Relaxed structures from a DFT study of the reaction O-InMe2* + H2O → O-InMe(OH)* + CH4 (co-reactant's ligand exchange; following O-H* + InMe3 → O-InMe2* + CH4; the grafted In is bonded to one O and one OH of the surface) on hydroxylated rutile SnO2(110), with 4.7 terminal OH and 4.7 bridging OH per nm²

They can include metastable forms and reference structures, such as a clean host or a free molecule. Learned potentials proposed many of the starting structures, and made any amorphous part.

A slab (C2H29InO108Sn48), relaxed in r2SCAN+rVV10 with the first 90 atoms held:
188
Lattice="11.7086 0 0 4.0184 10.9974 0 0 0 32.5" pbc="T T F"
H 0.828 0.143 6.003
H 3.453 1.976 6.006
H 6.062 3.806 6
H 8.692 5.643 6.003
H 11.317 7.475 6.007
H 13.927 9.304 6.001
O 2.922 1.295 6.444
O 5.537 3.125 6.444
O 8.164 4.962 6.444
O 10.786 6.794 6.445
O 13.402 8.622 6.445
O 4.319 10.459 6.444
H 6.565 1.755 6.693
H 9.187 3.588 6.692
H 11.807 5.422 6.694
H 2.718 7.256 6.695
H 5.341 9.089 6.694
H 7.963 10.921 6.693
O 7.095 1.01 7.107
O 9.716 2.843 7.107
O 12.337 4.676 7.109
O 3.249 6.51 7.108
O 5.871 8.343 7.108
O 8.492 10.176 7.108
O 9.669 0.12 8.24
O 12.29 1.953 8.241
O 3.202 3.786 8.242
O 5.824 5.618 8.24
O 8.445 7.452 8.241
O 11.066 9.284 8.242
Sn 2.659 1.777 8.392
Sn 5.279 3.61 8.392
Sn 7.901 5.443 8.391
Sn 10.522 7.275 8.392
Sn 13.143 9.109 8.392
Sn 4.056 10.942 8.392
Sn 8.5 1.793 8.464
Sn 11.122 3.626 8.466
Sn 2.034 5.459 8.466
Sn 4.655 7.292 8.465
Sn 7.277 9.125 8.466
Sn 9.898 10.958 8.466
O 4.719 1.633 8.638
O 7.339 3.466 8.635
O 9.961 5.299 8.638
O 12.582 7.132 8.638
O 3.494 8.965 8.635
O 6.116 10.798 8.637
O 7.262 0.776 9.745
O 9.883 2.609 9.745
O 12.504 4.442 9.746
O 3.417 6.274 9.746
O 6.038 8.107 9.745
O 8.659 9.94 9.746
O 11.658 0.071 10.449
O 5.192 3.738 10.449
O 7.813 5.57 10.449
O 2.571 1.904 10.45
O 10.434 7.403 10.45
O 13.056 9.236 10.45
Sn 1.314 0.911 11.747
O 5.114 1.058 11.712
Sn 3.936 2.744 11.747
O 7.735 2.891 11.712
Sn 6.556 4.577 11.747
O 10.356 4.724 11.713
Sn 9.178 6.41 11.747
O 12.977 6.557 11.713
Sn 11.799 8.243 11.747
O 3.89 8.39 11.713
Sn 14.42 10.076 11.748
O 6.511 10.223 11.714
Sn 7.173 0.904 11.802
Sn 9.794 2.737 11.802
Sn 12.415 4.57 11.802
Sn 3.328 6.403 11.802
Sn 5.949 8.236 11.802
Sn 8.57 10.069 11.802
O 9.226 0.759 11.857
O 11.847 2.592 11.857
O 2.76 4.425 11.858
O 5.381 6.258 11.858
O 8.002 8.091 11.858
O 10.623 9.924 11.857
O 2.657 1.782 13.054
O 5.278 3.615 13.054
O 7.899 5.448 13.054
O 10.52 7.28 13.054
O 13.141 9.114 13.054
O 4.054 10.947 13.054
O 7.127 0.97 13.849
O 9.742 2.808 13.846
O 12.365 4.643 13.846
O 3.278 6.476 13.845
O 5.904 8.302 13.848
O 8.524 10.135 13.848
O 12.264 1.998 15.041
O 3.176 3.831 15.04
O 8.419 7.497 15.05
O 11.039 9.328 15.047
Sn 11.7 0.021 15.105
O 9.644 0.165 15.058
Sn 2.61 1.85 15.099
Sn 5.225 3.68 15.106
Sn 7.85 5.517 15.097
O 5.795 5.66 15.057
Sn 10.473 7.349 15.1
Sn 13.094 9.183 15.099
Sn 5.844 0.009 15.152
O 4.67 1.694 15.181
Sn 8.464 1.846 15.155
O 7.285 3.53 15.19
Sn 11.088 3.678 15.152
O 9.909 5.364 15.186
Sn 13.709 5.51 15.152
O 12.531 7.197 15.186
Sn 4.622 7.345 15.151
O 3.444 9.032 15.19
Sn 7.246 9.179 15.156
O 6.067 10.859 15.178
O 9.825 2.691 16.445
O 12.452 4.519 16.45
O 3.362 6.357 16.446
O 5.987 8.19 16.45
O 7.195 0.855 16.456
O 8.602 10.032 16.464
O 2.541 1.954 17.143
O 11.646 0.138 17.163
O 5.134 3.769 17.169
O 7.765 5.638 17.151
O 10.387 7.477 17.156
O 13.006 9.304 17.154
O 7.68 2.945 18.264
O 10.308 4.788 18.264
O 12.925 6.619 18.273
O 3.848 8.451 18.267
O 6.478 10.278 18.324
O 5.068 1.101 18.392
Sn 6.521 4.616 18.419
Sn 9.149 6.452 18.432
Sn 11.77 8.287 18.438
Sn 14.4 10.125 18.418
Sn 1.305 0.977 18.465
Sn 7.141 0.964 18.509
Sn 3.875 2.78 18.472
Sn 9.743 2.81 18.502
Sn 12.37 4.635 18.509
Sn 3.278 6.477 18.502
Sn 5.907 8.294 18.5
Sn 8.522 10.135 18.53
O 9.218 0.796 18.62
O 11.804 2.636 18.638
O 2.736 4.485 18.645
O 5.354 6.287 18.634
O 7.986 8.124 18.652
O 10.598 9.957 18.677
O 2.638 1.808 19.775
O 5.309 3.596 19.803
O 7.926 5.402 19.785
O 10.552 7.237 19.798
O 13.179 9.083 19.789
O 4.077 10.902 19.798
H 8.456 4.656 20.197
H 11.082 6.49 20.207
H 13.709 8.342 20.206
H 4.593 10.169 20.227
H 5.822 2.88 20.252
O 7.019 1.425 20.471
O 9.474 3.274 20.454
O 12.105 5.104 20.462
O 3.035 6.955 20.458
O 5.672 8.688 20.464
O 8.281 10.301 20.59
H 7.765 9.517 20.842
H 8.904 2.6 20.855
H 11.553 4.431 20.885
H 2.501 6.277 20.895
H 5.11 8.006 20.861
H 6.682 0.677 20.979
In 3.235 0.98 21.688
H 0.604 0.577 22.283
H 4.422 3.344 22.305
H 5.69 2.113 22.383
H 5.484 10.04 22.497
C 4.647 2.322 22.609
C 1.518 0.117 22.658
H 1.6 0.318 23.726
H 4.501 2.24 23.687

A slab (C2H31InO109Sn48), relaxed in r2SCAN+rVV10 with the first 90 atoms held:
191
Lattice="11.7086 0 0 4.0184 10.9974 0 0 0 32.5" pbc="T T F"
H 0.828 0.143 6.003
H 3.453 1.976 6.006
H 6.062 3.806 6
H 8.692 5.643 6.003
H 11.317 7.475 6.007
H 13.927 9.304 6.001
O 2.922 1.295 6.444
O 5.537 3.125 6.444
O 8.164 4.962 6.444
O 10.786 6.794 6.445
O 13.402 8.622 6.445
O 4.319 10.459 6.444
H 6.565 1.755 6.693
H 9.187 3.588 6.692
H 11.807 5.422 6.694
H 2.718 7.256 6.695
H 5.341 9.089 6.694
H 7.963 10.921 6.693
O 7.095 1.01 7.107
O 9.716 2.843 7.107
O 12.337 4.676 7.109
O 3.249 6.51 7.108
O 5.871 8.343 7.108
O 8.492 10.176 7.108
O 9.669 0.12 8.24
O 12.29 1.953 8.241
O 3.202 3.786 8.242
O 5.824 5.618 8.24
O 8.445 7.452 8.241
O 11.066 9.284 8.242
Sn 2.659 1.777 8.392
Sn 5.279 3.61 8.392
Sn 7.901 5.443 8.391
Sn 10.522 7.275 8.392
Sn 13.143 9.109 8.392
Sn 4.056 10.942 8.392
Sn 8.5 1.793 8.464
Sn 11.122 3.626 8.466
Sn 2.034 5.459 8.466
Sn 4.655 7.292 8.465
Sn 7.277 9.125 8.466
Sn 9.898 10.958 8.466
O 4.719 1.633 8.638
O 7.339 3.466 8.635
O 9.961 5.299 8.638
O 12.582 7.132 8.638
O 3.494 8.965 8.635
O 6.116 10.798 8.637
O 7.262 0.776 9.745
O 9.883 2.609 9.745
O 12.504 4.442 9.746
O 3.417 6.274 9.746
O 6.038 8.107 9.745
O 8.659 9.94 9.746
O 11.658 0.071 10.449
O 5.192 3.738 10.449
O 7.813 5.57 10.449
O 2.571 1.904 10.45
O 10.434 7.403 10.45
O 13.056 9.236 10.45
Sn 1.314 0.911 11.747
O 5.114 1.058 11.712
Sn 3.936 2.744 11.747
O 7.735 2.891 11.712
Sn 6.556 4.577 11.747
O 10.356 4.724 11.713
Sn 9.178 6.41 11.747
O 12.977 6.557 11.713
Sn 11.799 8.243 11.747
O 3.89 8.39 11.713
Sn 14.42 10.076 11.748
O 6.511 10.223 11.714
Sn 7.173 0.904 11.802
Sn 9.794 2.737 11.802
Sn 12.415 4.57 11.802
Sn 3.328 6.403 11.802
Sn 5.949 8.236 11.802
Sn 8.57 10.069 11.802
O 9.226 0.759 11.857
O 11.847 2.592 11.857
O 2.76 4.425 11.858
O 5.381 6.258 11.858
O 8.002 8.091 11.858
O 10.623 9.924 11.857
O 2.657 1.782 13.054
O 5.278 3.615 13.054
O 7.899 5.448 13.054
O 10.52 7.28 13.054
O 13.141 9.114 13.054
O 4.054 10.947 13.054
O 7.126 0.967 13.849
O 9.743 2.809 13.845
O 12.363 4.642 13.845
O 3.279 6.477 13.844
O 5.906 8.302 13.849
O 8.526 10.134 13.851
O 12.263 1.998 15.041
O 3.174 3.83 15.04
Sn 11.702 0.021 15.107
O 9.647 0.165 15.061
Sn 2.609 1.849 15.101
Sn 5.225 3.68 15.105
Sn 7.85 5.516 15.096
Sn 13.708 5.509 15.147
O 5.795 5.662 15.058
Sn 10.473 7.348 15.098
O 8.42 7.495 15.053
Sn 13.094 9.183 15.097
O 11.038 9.328 15.052
Sn 5.841 0.009 15.162
O 4.669 1.694 15.179
Sn 8.464 1.845 15.151
O 7.285 3.531 15.189
Sn 11.088 3.677 15.154
O 9.909 5.363 15.188
O 12.531 7.196 15.185
Sn 4.623 7.347 15.151
O 3.446 9.033 15.19
Sn 7.248 9.178 15.157
O 6.067 10.859 15.182
O 9.827 2.688 16.444
O 3.357 6.359 16.44
O 7.203 0.855 16.451
O 12.452 4.521 16.451
O 5.985 8.198 16.455
O 8.592 10.029 16.474
O 2.535 1.95 17.145
O 11.655 0.137 17.171
O 5.131 3.773 17.163
O 7.764 5.639 17.151
O 10.389 7.473 17.155
O 13.012 9.299 17.151
O 5.068 1.106 18.332
O 7.686 2.95 18.257
O 10.307 4.787 18.263
O 12.925 6.619 18.283
O 3.844 8.451 18.262
Sn 6.519 4.614 18.417
Sn 9.149 6.452 18.422
Sn 11.77 8.289 18.436
Sn 14.397 10.126 18.414
O 6.476 10.269 18.397
Sn 1.308 0.979 18.48
Sn 7.135 0.968 18.503
Sn 3.879 2.776 18.469
Sn 9.743 2.809 18.501
Sn 12.37 4.633 18.511
Sn 3.277 6.473 18.49
Sn 5.904 8.288 18.508
Sn 8.529 10.141 18.549
O 9.213 0.798 18.627
O 11.804 2.636 18.647
O 2.736 4.484 18.647
O 5.351 6.279 18.609
O 10.61 9.956 18.643
O 7.982 8.124 18.673
O 2.652 1.802 19.78
O 5.318 3.588 19.795
O 7.929 5.411 19.794
O 10.544 7.236 19.802
O 13.177 9.085 19.787
O 4.058 10.914 19.805
H 5.842 2.861 20.228
H 8.459 4.654 20.192
H 11.081 6.486 20.201
H 13.704 8.349 20.208
H 4.552 10.198 20.269
O 6.959 1.436 20.457
O 9.468 3.286 20.452
O 12.095 5.108 20.461
O 3.069 6.964 20.45
O 5.562 8.532 20.491
O 8.482 10.433 20.579
H 4.847 7.92 20.743
H 6.478 0.73 20.91
H 8.914 2.61 20.87
H 11.547 4.43 20.884
H 2.583 6.276 20.925
H 8.369 9.564 21.062
H 6.969 8.212 21.455
H 8.296 7.434 21.621
In 3.271 0.951 21.693
O 7.851 8.241 21.897
H 4.535 3.327 22.209
H 0.636 0.527 22.269
H 5.518 9.981 22.445
C 1.551 0.054 22.625
H 5.676 2.025 22.577
C 4.633 2.331 22.639
H 1.638 0.229 23.698
H 4.349 2.377 23.691

A slab (C2H31InO109Sn48), relaxed in r2SCAN+rVV10 with the first 90 atoms held:
191
Lattice="11.7086 0 0 4.0184 10.9974 0 0 0 32.5" pbc="T T F"
H 0.828 0.143 6.003
H 3.453 1.976 6.006
H 6.062 3.806 6
H 8.692 5.643 6.003
H 11.317 7.475 6.007
H 13.927 9.304 6.001
O 2.922 1.295 6.444
O 5.537 3.125 6.444
O 8.164 4.962 6.444
O 10.786 6.794 6.445
O 13.402 8.622 6.445
O 4.319 10.459 6.444
H 6.565 1.755 6.693
H 9.187 3.588 6.692
H 11.807 5.422 6.694
H 2.718 7.256 6.695
H 5.341 9.089 6.694
H 7.963 10.921 6.693
O 7.095 1.01 7.107
O 9.716 2.843 7.107
O 12.337 4.676 7.109
O 3.249 6.51 7.108
O 5.871 8.343 7.108
O 8.492 10.176 7.108
O 9.669 0.12 8.24
O 12.29 1.953 8.241
O 3.202 3.786 8.242
O 5.824 5.618 8.24
O 8.445 7.452 8.241
O 11.066 9.284 8.242
Sn 2.659 1.777 8.392
Sn 5.279 3.61 8.392
Sn 7.901 5.443 8.391
Sn 10.522 7.275 8.392
Sn 13.143 9.109 8.392
Sn 4.056 10.942 8.392
Sn 8.5 1.793 8.464
Sn 11.122 3.626 8.466
Sn 2.034 5.459 8.466
Sn 4.655 7.292 8.465
Sn 7.277 9.125 8.466
Sn 9.898 10.958 8.466
O 4.719 1.633 8.638
O 7.339 3.466 8.635
O 9.961 5.299 8.638
O 12.582 7.132 8.638
O 3.494 8.965 8.635
O 6.116 10.798 8.637
O 7.262 0.776 9.745
O 9.883 2.609 9.745
O 12.504 4.442 9.746
O 3.417 6.274 9.746
O 6.038 8.107 9.745
O 8.659 9.94 9.746
O 11.658 0.071 10.449
O 5.192 3.738 10.449
O 7.813 5.57 10.449
O 2.571 1.904 10.45
O 10.434 7.403 10.45
O 13.056 9.236 10.45
Sn 1.314 0.911 11.747
O 5.114 1.058 11.712
Sn 3.936 2.744 11.747
O 7.735 2.891 11.712
Sn 6.556 4.577 11.747
O 10.356 4.724 11.713
Sn 9.178 6.41 11.747
O 12.977 6.557 11.713
Sn 11.799 8.243 11.747
O 3.89 8.39 11.713
Sn 14.42 10.076 11.748
O 6.511 10.223 11.714
Sn 7.173 0.904 11.802
Sn 9.794 2.737 11.802
Sn 12.415 4.57 11.802
Sn 3.328 6.403 11.802
Sn 5.949 8.236 11.802
Sn 8.57 10.069 11.802
O 9.226 0.759 11.857
O 11.847 2.592 11.857
O 2.76 4.425 11.858
O 5.381 6.258 11.858
O 8.002 8.091 11.858
O 10.623 9.924 11.857
O 2.657 1.782 13.054
O 5.278 3.615 13.054
O 7.899 5.448 13.054
O 10.52 7.28 13.054
O 13.141 9.114 13.054
O 4.054 10.947 13.054
O 7.13 0.97 13.85
O 9.742 2.806 13.846
O 12.364 4.645 13.846
O 3.276 6.477 13.846
O 5.903 8.303 13.847
O 8.526 10.135 13.847
O 12.266 1.998 15.04
O 3.175 3.831 15.038
O 8.418 7.498 15.046
O 11.041 9.327 15.05
Sn 11.7 0.023 15.107
O 9.644 0.165 15.061
Sn 2.61 1.851 15.102
Sn 5.225 3.68 15.107
Sn 7.848 5.517 15.096
O 5.793 5.66 15.055
Sn 4.62 7.344 15.148
Sn 10.472 7.348 15.097
Sn 13.095 9.183 15.097
Sn 5.846 0.01 15.152
O 4.67 1.694 15.183
Sn 8.463 1.846 15.162
O 7.284 3.53 15.186
Sn 11.089 3.678 15.15
O 9.908 5.364 15.186
Sn 13.709 5.51 15.155
O 12.531 7.198 15.189
O 3.444 9.033 15.191
Sn 7.246 9.179 15.152
O 6.068 10.86 15.18
O 9.835 2.686 16.444
O 3.361 6.361 16.449
O 5.981 8.193 16.446
O 7.195 0.849 16.46
O 12.454 4.517 16.45
O 8.603 10.031 16.46
O 2.541 1.959 17.149
O 7.759 5.646 17.146
O 11.648 0.138 17.168
O 5.126 3.772 17.169
O 10.382 7.478 17.151
O 13.012 9.303 17.157
O 7.686 2.956 18.207
O 10.311 4.793 18.259
O 12.923 6.62 18.267
O 3.844 8.454 18.285
O 6.476 10.279 18.323
O 5.062 1.093 18.395
Sn 6.521 4.615 18.416
Sn 9.145 6.45 18.428
Sn 11.767 8.286 18.421
Sn 14.398 10.13 18.424
Sn 1.307 0.981 18.472
Sn 7.137 0.981 18.518
Sn 3.878 2.779 18.483
Sn 9.739 2.815 18.5
Sn 12.369 4.635 18.51
Sn 3.276 6.477 18.506
Sn 5.905 8.293 18.492
Sn 8.521 10.13 18.521
O 9.217 0.796 18.622
O 11.803 2.639 18.65
O 5.351 6.29 18.64
O 7.984 8.121 18.628
O 2.735 4.485 18.654
O 10.598 9.959 18.686
O 2.649 1.796 19.787
O 5.326 3.583 19.799
O 7.926 5.403 19.779
O 10.549 7.251 19.797
O 13.16 9.078 19.807
O 4.073 10.905 19.802
H 5.858 2.858 20.234
H 8.46 4.652 20.187
H 11.077 6.503 20.206
H 13.702 8.326 20.201
H 4.589 10.179 20.238
O 7.036 1.54 20.442
O 9.439 3.281 20.443
O 12.102 5.122 20.46
O 3.009 6.963 20.457
O 5.718 8.702 20.462
O 8.245 10.214 20.595
H 8.805 2.633 20.799
H 7.601 9.5 20.772
H 11.565 4.447 20.898
H 2.472 6.284 20.89
H 5.206 8.007 20.899
H 6.935 0.766 21.041
H 11.537 9.682 21.42
H 10.012 9.899 21.431
In 3.256 0.957 21.703
O 10.84 10.196 21.845
H 0.596 0.562 22.218
H 4.854 3.141 22.204
C 1.502 0.136 22.647
H 5.483 10.05 22.554
H 5.719 1.664 22.684
C 4.753 2.162 22.666
H 1.548 0.4 23.704
H 4.41 2.296 23.694

A slab (C2H31InO109Sn48), relaxed in r2SCAN+rVV10 with the first 90 atoms held:
191
Lattice="11.7086 0 0 4.0184 10.9974 0 0 0 32.5" pbc="T T F"
H 0.828 0.143 6.003
H 3.453 1.976 6.006
H 6.062 3.806 6
H 8.692 5.643 6.003
H 11.317 7.475 6.007
H 13.927 9.304 6.001
O 2.922 1.295 6.444
O 5.537 3.125 6.444
O 8.164 4.962 6.444
O 10.786 6.794 6.445
O 13.402 8.622 6.445
O 4.319 10.459 6.444
H 6.565 1.755 6.693
H 9.187 3.588 6.692
H 11.807 5.422 6.694
H 2.718 7.256 6.695
H 5.341 9.089 6.694
H 7.963 10.921 6.693
O 7.095 1.01 7.107
O 9.716 2.843 7.107
O 12.337 4.676 7.109
O 3.249 6.51 7.108
O 5.871 8.343 7.108
O 8.492 10.176 7.108
O 9.669 0.12 8.24
O 12.29 1.953 8.241
O 3.202 3.786 8.242
O 5.824 5.618 8.24
O 8.445 7.452 8.241
O 11.066 9.284 8.242
Sn 2.659 1.777 8.392
Sn 5.279 3.61 8.392
Sn 7.901 5.443 8.391
Sn 10.522 7.275 8.392
Sn 13.143 9.109 8.392
Sn 4.056 10.942 8.392
Sn 8.5 1.793 8.464
Sn 11.122 3.626 8.466
Sn 2.034 5.459 8.466
Sn 4.655 7.292 8.465
Sn 7.277 9.125 8.466
Sn 9.898 10.958 8.466
O 4.719 1.633 8.638
O 7.339 3.466 8.635
O 9.961 5.299 8.638
O 12.582 7.132 8.638
O 3.494 8.965 8.635
O 6.116 10.798 8.637
O 7.262 0.776 9.745
O 9.883 2.609 9.745
O 12.504 4.442 9.746
O 3.417 6.274 9.746
O 6.038 8.107 9.745
O 8.659 9.94 9.746
O 11.658 0.071 10.449
O 5.192 3.738 10.449
O 7.813 5.57 10.449
O 2.571 1.904 10.45
O 10.434 7.403 10.45
O 13.056 9.236 10.45
Sn 1.314 0.911 11.747
O 5.114 1.058 11.712
Sn 3.936 2.744 11.747
O 7.735 2.891 11.712
Sn 6.556 4.577 11.747
O 10.356 4.724 11.713
Sn 9.178 6.41 11.747
O 12.977 6.557 11.713
Sn 11.799 8.243 11.747
O 3.89 8.39 11.713
Sn 14.42 10.076 11.748
O 6.511 10.223 11.714
Sn 7.173 0.904 11.802
Sn 9.794 2.737 11.802
Sn 12.415 4.57 11.802
Sn 3.328 6.403 11.802
Sn 5.949 8.236 11.802
Sn 8.57 10.069 11.802
O 9.226 0.759 11.857
O 11.847 2.592 11.857
O 2.76 4.425 11.858
O 5.381 6.258 11.858
O 8.002 8.091 11.858
O 10.623 9.924 11.857
O 2.657 1.782 13.054
O 5.278 3.615 13.054
O 7.899 5.448 13.054
O 10.52 7.28 13.054
O 13.141 9.114 13.054
O 4.054 10.947 13.054
O 7.127 0.97 13.848
O 9.743 2.809 13.846
O 12.366 4.643 13.847
O 3.278 6.473 13.845
O 5.906 8.303 13.847
O 8.523 10.134 13.849
O 12.263 1.998 15.039
O 3.174 3.83 15.043
O 11.038 9.328 15.049
Sn 11.7 0.021 15.105
O 9.644 0.167 15.057
Sn 2.609 1.849 15.1
Sn 5.225 3.68 15.104
Sn 7.851 5.517 15.099
O 5.798 5.659 15.06
Sn 4.622 7.345 15.147
Sn 10.473 7.348 15.101
O 8.42 7.497 15.05
Sn 13.094 9.183 15.097
Sn 5.842 0.009 15.151
O 4.669 1.693 15.18
Sn 8.465 1.846 15.153
O 7.286 3.53 15.19
Sn 11.09 3.678 15.151
O 9.909 5.363 15.191
Sn 13.707 5.51 15.159
O 12.53 7.197 15.182
O 3.445 9.033 15.189
Sn 7.247 9.179 15.158
O 6.067 10.858 15.177
O 9.823 2.698 16.447
O 3.37 6.354 16.439
O 5.99 8.187 16.449
O 7.193 0.858 16.451
O 12.442 4.517 16.456
O 8.602 10.033 16.467
O 2.537 1.949 17.143
O 13.003 9.311 17.148
O 11.644 0.147 17.164
O 5.139 3.762 17.164
O 7.775 5.635 17.159
O 10.382 7.471 17.159
O 12.927 6.626 18.217
O 7.681 2.946 18.269
O 10.307 4.781 18.331
O 3.85 8.452 18.254
O 6.476 10.277 18.327
O 5.07 1.102 18.392
Sn 6.516 4.617 18.413
Sn 9.152 6.454 18.445
Sn 11.773 8.285 18.432
Sn 14.4 10.121 18.413
Sn 1.3 0.979 18.473
Sn 7.139 0.96 18.5
Sn 3.874 2.778 18.468
Sn 9.744 2.801 18.501
Sn 12.379 4.643 18.524
Sn 3.275 6.48 18.493
Sn 5.906 8.294 18.5
Sn 8.52 10.137 18.535
O 9.213 0.789 18.604
O 2.746 4.483 18.614
O 5.353 6.288 18.633
O 11.801 2.643 18.663
O 7.986 8.123 18.665
O 10.598 9.956 18.674
O 2.637 1.806 19.773
O 5.306 3.6 19.797
O 7.913 5.405 19.797
O 10.562 7.237 19.802
O 13.182 9.077 19.782
O 4.072 10.898 19.797
H 5.816 2.885 20.248
H 8.422 4.668 20.226
H 11.102 6.5 20.22
H 13.718 8.327 20.188
H 4.588 10.163 20.225
O 12.241 5.225 20.448
O 2.991 6.943 20.442
O 7.027 1.427 20.469
O 9.398 3.116 20.485
O 5.655 8.687 20.461
O 8.291 10.326 20.591
H 8.707 2.477 20.744
H 2.356 6.296 20.797
H 5.092 8.006 20.859
H 7.801 9.532 20.862
H 6.699 0.682 20.986
H 12.065 4.48 21.067
H 10.796 2.947 21.496
In 3.185 0.991 21.698
O 11.661 3.03 21.965
H 0.616 0.315 22.279
H 5.624 2.178 22.338
H 4.327 3.383 22.318
C 4.585 2.361 22.6
H 5.673 9.905 22.613
C 5.584 10.986 22.697
H 11.434 3.171 22.888
H 1.603 0.276 23.749
H 4.478 2.26 23.681

A slab (C2H31InO109Sn48), relaxed in r2SCAN+rVV10 with the first 90 atoms held:
191
Lattice="11.7086 0 0 4.0184 10.9974 0 0 0 32.5" pbc="T T F"
H 0.828 0.143 6.003
H 3.453 1.976 6.006
H 6.062 3.806 6
H 8.692 5.643 6.003
H 11.317 7.475 6.007
H 13.927 9.304 6.001
O 2.922 1.295 6.444
O 5.537 3.125 6.444
O 8.164 4.962 6.444
O 10.786 6.794 6.445
O 13.402 8.622 6.445
O 4.319 10.459 6.444
H 6.565 1.755 6.693
H 9.187 3.588 6.692
H 11.807 5.422 6.694
H 2.718 7.256 6.695
H 5.341 9.089 6.694
H 7.963 10.921 6.693
O 7.095 1.01 7.107
O 9.716 2.843 7.107
O 12.337 4.676 7.109
O 3.249 6.51 7.108
O 5.871 8.343 7.108
O 8.492 10.176 7.108
O 9.669 0.12 8.24
O 12.29 1.953 8.241
O 3.202 3.786 8.242
O 5.824 5.618 8.24
O 8.445 7.452 8.241
O 11.066 9.284 8.242
Sn 2.659 1.777 8.392
Sn 5.279 3.61 8.392
Sn 7.901 5.443 8.391
Sn 10.522 7.275 8.392
Sn 13.143 9.109 8.392
Sn 4.056 10.942 8.392
Sn 8.5 1.793 8.464
Sn 11.122 3.626 8.466
Sn 2.034 5.459 8.466
Sn 4.655 7.292 8.465
Sn 7.277 9.125 8.466
Sn 9.898 10.958 8.466
O 4.719 1.633 8.638
O 7.339 3.466 8.635
O 9.961 5.299 8.638
O 12.582 7.132 8.638
O 3.494 8.965 8.635
O 6.116 10.798 8.637
O 7.262 0.776 9.745
O 9.883 2.609 9.745
O 12.504 4.442 9.746
O 3.417 6.274 9.746
O 6.038 8.107 9.745
O 8.659 9.94 9.746
O 11.658 0.071 10.449
O 5.192 3.738 10.449
O 7.813 5.57 10.449
O 2.571 1.904 10.45
O 10.434 7.403 10.45
O 13.056 9.236 10.45
Sn 1.314 0.911 11.747
O 5.114 1.058 11.712
Sn 3.936 2.744 11.747
O 7.735 2.891 11.712
Sn 6.556 4.577 11.747
O 10.356 4.724 11.713
Sn 9.178 6.41 11.747
O 12.977 6.557 11.713
Sn 11.799 8.243 11.747
O 3.89 8.39 11.713
Sn 14.42 10.076 11.748
O 6.511 10.223 11.714
Sn 7.173 0.904 11.802
Sn 9.794 2.737 11.802
Sn 12.415 4.57 11.802
Sn 3.328 6.403 11.802
Sn 5.949 8.236 11.802
Sn 8.57 10.069 11.802
O 9.226 0.759 11.857
O 11.847 2.592 11.857
O 2.76 4.425 11.858
O 5.381 6.258 11.858
O 8.002 8.091 11.858
O 10.623 9.924 11.857
O 2.657 1.782 13.054
O 5.278 3.615 13.054
O 7.899 5.448 13.054
O 10.52 7.28 13.054
O 13.141 9.114 13.054
O 4.054 10.947 13.054
O 7.126 0.967 13.849
O 9.743 2.809 13.845
O 12.363 4.642 13.845
O 3.28 6.477 13.844
O 5.906 8.302 13.849
O 8.526 10.133 13.851
O 12.263 1.998 15.04
O 3.174 3.83 15.04
Sn 11.702 0.021 15.107
O 9.647 0.165 15.06
Sn 2.609 1.849 15.101
Sn 5.225 3.68 15.105
Sn 7.85 5.516 15.096
Sn 13.708 5.509 15.147
O 5.795 5.662 15.058
Sn 10.473 7.348 15.098
O 8.42 7.495 15.052
Sn 13.094 9.183 15.097
O 11.038 9.328 15.051
Sn 5.841 0.009 15.162
O 4.669 1.694 15.178
Sn 8.465 1.845 15.15
O 7.285 3.53 15.188
Sn 11.088 3.677 15.154
O 9.909 5.363 15.187
O 12.531 7.196 15.184
Sn 4.623 7.347 15.151
O 3.446 9.033 15.189
Sn 7.248 9.178 15.157
O 6.067 10.859 15.181
O 9.827 2.688 16.444
O 3.357 6.359 16.44
O 7.203 0.855 16.451
O 12.452 4.521 16.45
O 5.986 8.198 16.455
O 8.592 10.03 16.474
O 2.535 1.949 17.145
O 11.656 0.136 17.171
O 5.131 3.772 17.163
O 7.764 5.638 17.151
O 10.39 7.472 17.155
O 13.013 9.298 17.151
O 5.069 1.106 18.333
O 7.685 2.95 18.258
O 10.307 4.787 18.263
O 12.925 6.619 18.283
O 3.845 8.451 18.263
Sn 6.519 4.613 18.416
Sn 9.149 6.452 18.421
Sn 11.77 8.288 18.435
Sn 14.398 10.126 18.414
O 6.476 10.268 18.399
Sn 1.308 0.979 18.48
Sn 7.136 0.967 18.503
Sn 3.879 2.776 18.468
Sn 9.743 2.809 18.501
Sn 12.37 4.633 18.511
Sn 3.277 6.473 18.49
Sn 5.904 8.287 18.508
Sn 8.529 10.141 18.55
O 9.214 0.798 18.624
O 11.804 2.636 18.645
O 2.736 4.484 18.645
O 5.351 6.278 18.607
O 10.61 9.955 18.641
O 7.983 8.124 18.672
O 2.652 1.803 19.778
O 5.316 3.59 19.796
O 7.929 5.412 19.794
O 10.544 7.235 19.802
O 13.176 9.085 19.787
O 4.057 10.916 19.806
H 5.837 2.864 20.232
H 8.458 4.654 20.193
H 11.081 6.485 20.201
H 13.704 8.35 20.209
H 4.55 10.201 20.272
O 6.966 1.428 20.458
O 9.468 3.285 20.452
O 12.095 5.107 20.461
O 3.069 6.964 20.45
O 5.565 8.524 20.492
O 8.485 10.435 20.58
H 4.849 7.913 20.742
H 6.487 0.718 20.909
H 8.913 2.608 20.869
H 11.546 4.43 20.883
H 2.582 6.276 20.925
H 8.37 9.565 21.063
H 6.976 8.207 21.457
H 8.308 7.437 21.614
In 3.275 0.957 21.693
O 7.859 8.241 21.895
H 0.651 0.572 22.319
H 4.406 3.369 22.27
H 5.489 9.993 22.381
H 5.676 2.151 22.451
C 1.559 0.052 22.623
C 4.622 2.361 22.623
H 1.679 0.159 23.701
H 4.432 2.32 23.696
